Relaxed crystal structures

Cs2NaAu3Bi2 (R3m), relaxed in r2SCAN+rVV10:
{"group": "R3m", "cell": {"a": 6.441, "c": 22.114}, "sites": [["Cs", "3a", 0, 0, 0.5], ["Cs", "3a", 0, 0, 0.0737], ["Na", "3a", 0, 0, 0.9174], ["Au", "9b", 0.4939, 0.5061, -0.0009], ["Bi", "3a", 0, 0, 0.2379], ["Bi", "3a", 0, 0, 0.7545]]}

Rb2NaAu3Bi2 (R-3m), relaxed in r2SCAN+rVV10:
{"group": "R-3m", "cell": {"a": 6.145, "c": 44.298}, "sites": [["Rb", "6c", 0, 0, 0.2487], ["Rb", "6c", 0, 0, 0.0391], ["Na", "6c", 0, 0, 0.4633], ["Au", "9e", 0.5, 0, 0], ["Au", "9d", 0.5, 0, 0.5], ["Bi", "6c", 0, 0, 0.1188], ["Bi", "6c", 0, 0, 0.3818]]}

Cs2KAu3Bi2 (R-3m), relaxed in r2SCAN+rVV10:
{"group": "R-3m", "cell": {"a": 6.532, "c": 44.784}, "sites": [["Cs", "6c", 0, 0, 0.2499], ["Cs", "6c", 0, 0, 0.0404], ["K", "6c", 0, 0, 0.4617], ["Au", "9e", 0.5, 0, 0], ["Au", "9d", 0.5, 0, 0.5], ["Bi", "6c", 0, 0, 0.1222], ["Bi", "6c", 0, 0, 0.3782]]}

Rb2NaAu3Bi2 (P2/m), relaxed in r2SCAN+rVV10:
{"group": "P2/m", "cell": {"a": 10.693, "b": 6.098, "c": 8.256, "beta": 115.99}, "sites": [["Rb", "1g", 0.5, 0, 0.5], ["Rb", "1f", 0, 0.5, 0.5], ["Rb", "2m", 0.0723, 0, 0.2286], ["Na", "2n", 0.5739, 0.5, 0.219], ["Au", "1b", 0, 0.5, 0], ["Au", "1d", 0.5, 0, 0], ["Au", "4o", 0.2682, 0.2527, -0.0022], ["Bi", "2m", 0.2457, 0, 0.7032], ["Bi", "2n", 0.7288, 0.5, 0.7209]]}

Rb2NaAu3Bi2 (C2/m), relaxed in r2SCAN+rVV10:
{"group": "C2/m", "cell": {"a": 15.015, "b": 6.138, "c": 10.687, "beta": 103.05}, "sites": [["Rb", "4i", 0.255, 0, 0.752], ["Rb", "4i", 0.1181, 0, 0.0411], ["Na", "4i", 0.6098, 0, 0.5365], ["Au", "2b", 0, 0.5, 0], ["Au", "2c", 0, 0, 0.5], ["Au", "8j", 0.9895, 0.2567, 0.7262], ["Bi", "4i", 0.8441, 0, 0.5996], ["Bi", "4i", 0.365, 0, 0.1395]]}

CsK2Au3Bi2 (C2/m), relaxed in r2SCAN+rVV10:
{"group": "C2/m", "cell": {"a": 14.776, "b": 6.081, "c": 12.127, "beta": 95.47}, "sites": [["K", "4i", 0.2069, 0, 0.7041], ["Cs", "4i", 0.1284, 0, 0.0562], ["K", "4i", 0.6134, 0, 0.5285], ["Au", "2b", 0, 0.5, 0], ["Au", "2c", 0, 0, 0.5], ["Au", "8j", 0.9854, 0.253, 0.7178], ["Bi", "4i", 0.8458, 0, 0.6148], ["Bi", "4i", 0.3834, 0, 0.163]]}

CsK2Au3Bi2 (P63/mmc), relaxed in r2SCAN+rVV10:
{"group": "P6_3/mmc", "cell": {"a": 6.104, "c": 16.562}, "sites": [["Cs", "2d", "1/3", "2/3", 0.75], ["K", "4e", 0, 0, 0.1025], ["Au", "6g", 0.5, 0, 0], ["Bi", "4f", "1/3", "2/3", 0.1313]]}
